Relaxed structures: C2/m MgV2O6(001) on P63/mmc MoTe2(0001)

4 cells of MgV2O6(001) on 6 of MoTe2(0001), with [010] along [11-20]; the film is strained by +2.2% and −0.3% in the plane and −0.6% along its normal. The learned potential PET-MAD placed the film on the substrate, for up to three pairs of terminations. DFT then relaxed up to 6 Å on each side of the interface, with the rest of the substrate held and the rest of the film rigid, and the same atoms of each slab alone.

The interface (12 Mg, 24 Mo, 72 O, 48 Te and 24 V atoms), relaxed in r2SCAN+rVV10:
180
Lattice="3.5458 0 0 0 18.4246 0 0 0 60.48" pbc="T T F"
Te 1.768 1.024 7.586
Te 3.541 4.094 7.586
Te 1.768 7.165 7.586
Te 3.541 10.236 7.586
Te 1.768 13.307 7.586
Te 3.541 16.378 7.586
Mo 3.539 2.048 9.376
Mo 1.766 5.119 9.376
Mo 3.539 8.19 9.376
Mo 1.766 11.26 9.376
Mo 3.539 14.331 9.376
Mo 1.766 17.402 9.376
Te 1.767 1.024 11.169
Te 3.54 4.094 11.169
Te 1.767 7.165 11.169
Te 3.54 10.236 11.169
Te 1.767 13.307 11.169
Te 3.54 16.377 11.169
Te 0 2.047 14.647
Te 1.773 5.118 14.647
Te 0 8.189 14.647
Te 1.773 11.259 14.647
Te 0 14.33 14.647
Te 1.773 17.401 14.647
Mo 1.773 1.024 16.443
Mo 0 4.094 16.443
Mo 1.773 7.165 16.443
Mo 0 10.236 16.443
Mo 1.773 13.307 16.443
Mo 0 16.377 16.443
Te 0 2.047 18.238
Te 1.773 5.118 18.238
Te 0 8.189 18.238
Te 1.773 11.259 18.238
Te 0 14.33 18.238
Te 1.773 17.401 18.238
Te 1.773 1.024 21.767
Te 0 4.094 21.767
Te 1.773 7.165 21.767
Te 0 10.236 21.767
Te 1.773 13.307 21.767
Te 0 16.377 21.767
Mo 0 2.047 23.562
Mo 1.773 5.118 23.562
Mo 0 8.189 23.562
Mo 1.773 11.259 23.562
Mo 0 14.33 23.562
Mo 1.773 17.401 23.562
Te 1.773 1.024 25.358
Te 0 4.094 25.358
Te 1.773 7.165 25.358
Te 0 10.236 25.358
Te 1.773 13.307 25.358
Te 0 16.377 25.358
Te 3.483 2.057 28.727
Te 1.738 5.171 28.782
Te 1.738 17.356 28.802
Te 0.001 8.217 28.891
Te 1.793 11.257 28.93
Te 0.002 14.301 28.892
Mo 1.705 1.027 30.517
Mo 3.502 4.099 30.536
Mo 3.516 16.385 30.634
Mo 1.77 7.157 30.66
Mo 0.023 10.232 30.723
Mo 1.782 13.319 30.709
Te 3.466 2.049 32.291
Te 1.733 5.052 32.371
Te 1.733 17.474 32.386
Te 0.007 8.143 32.48
Te 1.805 11.269 32.499
Te 0.009 14.377 32.485
O 2.068 6.647 35.295
O 0.226 11.203 35.331
O 2.079 15.81 35.321
O 0.439 1.964 35.395
V 0.307 6.888 35.881
V 2.034 11.461 35.887
V 0.308 16.05 35.91
V 2.159 2.227 35.963
O 2.033 13.03 36.326
O 2.16 3.802 36.367
O 0.299 8.441 36.358
O 0.314 17.614 36.364
O 0.312 5.971 37.279
O 2.032 10.582 37.312
O 0.303 15.165 37.322
O 2.157 1.361 37.386
Mg 2.086 4.926 38.025
Mg 0.272 9.541 38.027
Mg 2.078 14.098 38.032
Mg 0.363 0.281 38.058
O 0.325 3.767 38.722
O 2.084 8.374 38.72
O 0.307 12.963 38.719
O 2.093 17.56 38.724
O 0.323 1.315 39.776
O 2.088 5.926 39.761
O 0.308 10.525 39.775
O 2.086 15.122 39.771
V 0.317 2.945 40.166
V 2.087 7.553 40.162
V 0.314 12.151 40.171
V 2.09 16.748 40.174
O 2.088 3.188 40.672
O 0.315 7.794 40.672
O 2.088 12.4 40.672
O 0.315 17.007 40.672
O 0.314 4.588 41.46
O 2.087 9.194 41.46
O 0.314 13.801 41.46
O 2.087 18.407 41.46
V 0.313 0.228 41.964
V 2.086 4.834 41.964
V 0.313 9.441 41.964
V 2.086 14.047 41.964
O 0.314 1.843 42.372
O 2.086 6.449 42.372
O 0.314 11.055 42.372
O 2.086 15.661 42.372
O 2.087 4.064 43.444
O 0.314 8.67 43.444
O 2.087 13.276 43.444
O 0.314 17.882 43.444
Mg 0.316 2.91 44.09
Mg 2.089 7.517 44.09
Mg 0.316 12.123 44.09
Mg 2.089 16.729 44.09
O 2.087 1.755 44.73
O 0.314 6.362 44.73
O 2.087 10.968 44.73
O 0.314 15.574 44.73
O 0.314 3.977 45.807
O 2.087 8.583 45.807
O 0.314 13.189 45.807
O 2.087 17.795 45.807
V 2.09 0.987 46.211
V 0.317 5.593 46.211
V 2.09 10.199 46.211
V 0.317 14.805 46.211
O 0.315 1.232 46.714
O 2.088 5.838 46.714
O 0.315 10.444 46.714
O 2.088 15.05 46.714
O 2.087 2.632 47.502
O 0.314 7.238 47.502
O 2.087 11.844 47.502
O 0.314 16.45 47.502
V 0.316 2.874 48.012
V 2.089 7.48 48.012
V 0.316 12.086 48.012
V 2.089 16.693 48.012
O 0.315 4.498 48.418
O 2.088 9.105 48.418
O 0.315 13.711 48.418
O 2.088 18.317 48.418
O 0.315 2.055 49.456
O 2.088 6.662 49.456
O 0.315 11.268 49.456
O 2.088 15.874 49.456
Mg 2.084 0.914 50.155
Mg 0.311 5.521 50.155
Mg 2.084 10.127 50.155
Mg 0.311 14.733 50.155
O 2.087 4.485 50.908
O 0.314 9.091 50.908
O 2.087 13.697 50.908
O 0.314 18.303 50.908
O 2.087 2.021 51.825
O 0.314 6.627 51.825
O 2.087 11.233 51.825
O 0.314 15.839 51.825
V 2.089 3.572 52.306
V 0.316 8.178 52.306
V 2.089 12.784 52.306
V 0.316 17.39 52.306
O 0.311 3.792 52.912
O 2.084 8.398 52.912
O 0.311 13.004 52.912
O 2.084 17.61 52.912

The strained slab of C2/m MgV2O6(001) alone (12 Mg, 72 O and 24 V atoms), relaxed in r2SCAN+rVV10:
108
Lattice="3.5458 0 0 0 18.4246 0 0 0 30.72" pbc="T T F"
O 0.306 2.021 6.555
O 2.079 6.627 6.555
O 0.304 11.233 6.555
O 2.078 15.839 6.555
V 2.081 2.254 7.155
V 0.309 6.86 7.155
V 2.081 11.466 7.155
V 0.307 16.072 7.155
O 2.08 3.81 7.625
O 0.307 8.416 7.625
O 2.08 13.022 7.625
O 0.306 17.628 7.625
O 2.08 1.355 8.561
O 0.307 5.962 8.561
O 2.08 10.568 8.561
O 0.306 15.174 8.562
Mg 0.306 0.305 9.301
Mg 2.079 4.912 9.301
Mg 0.305 9.518 9.302
Mg 2.078 14.124 9.302
O 0.306 3.771 9.993
O 2.078 8.377 9.993
O 0.305 12.983 9.993
O 2.079 17.59 9.992
O 0.305 1.323 11.033
O 2.078 5.929 11.033
O 0.305 10.536 11.033
O 2.078 15.142 11.033
V 0.305 2.949 11.437
V 2.078 7.555 11.437
V 0.305 12.161 11.437
V 2.079 16.767 11.437
O 2.078 3.194 11.943
O 0.305 7.8 11.943
O 2.078 12.406 11.943
O 0.305 17.013 11.943
O 0.304 4.594 12.731
O 2.077 9.2 12.731
O 0.304 13.807 12.731
O 2.077 18.413 12.731
V 0.303 0.234 13.234
V 2.076 4.84 13.234
V 0.303 9.447 13.234
V 2.076 14.053 13.234
O 0.304 1.849 13.643
O 2.076 6.455 13.643
O 0.304 11.061 13.643
O 2.076 15.667 13.643
O 2.077 4.07 14.715
O 0.304 8.676 14.715
O 2.077 13.282 14.715
O 0.304 17.889 14.715
Mg 0.306 2.917 15.361
Mg 2.079 7.523 15.361
Mg 0.306 12.129 15.361
Mg 2.079 16.735 15.361
O 2.077 1.761 16
O 0.304 6.368 16
O 2.077 10.974 16
O 0.304 15.58 16
O 0.304 3.983 17.078
O 2.077 8.589 17.078
O 0.304 13.195 17.078
O 2.077 17.802 17.078
V 2.08 0.993 17.482
V 0.307 5.599 17.482
V 2.08 10.205 17.482
V 0.307 14.811 17.482
O 0.305 1.238 17.985
O 2.078 5.844 17.985
O 0.305 10.45 17.985
O 2.078 15.056 17.985
O 2.077 2.638 18.773
O 0.304 7.244 18.773
O 2.077 11.85 18.773
O 0.304 16.456 18.773
V 0.306 2.88 19.283
V 2.079 7.486 19.283
V 0.306 12.092 19.283
V 2.079 16.699 19.283
O 0.305 4.505 19.689
O 2.078 9.111 19.689
O 0.305 13.717 19.689
O 2.078 18.323 19.689
O 0.305 2.062 20.727
O 2.078 6.668 20.727
O 0.305 11.274 20.727
O 2.078 15.88 20.727
Mg 2.074 0.92 21.425
Mg 0.301 5.527 21.425
Mg 2.074 10.133 21.425
Mg 0.301 14.739 21.425
O 2.077 4.491 22.179
O 0.304 9.097 22.179
O 2.077 13.703 22.179
O 0.304 18.309 22.179
O 2.077 2.027 23.096
O 0.304 6.633 23.096
O 2.077 11.239 23.096
O 0.304 15.845 23.096
V 2.079 3.578 23.577
V 0.306 8.184 23.577
V 2.079 12.79 23.577
V 0.306 17.396 23.577
O 0.301 3.798 24.183
O 2.074 8.404 24.183
O 0.301 13.01 24.183
O 2.074 17.617 24.183
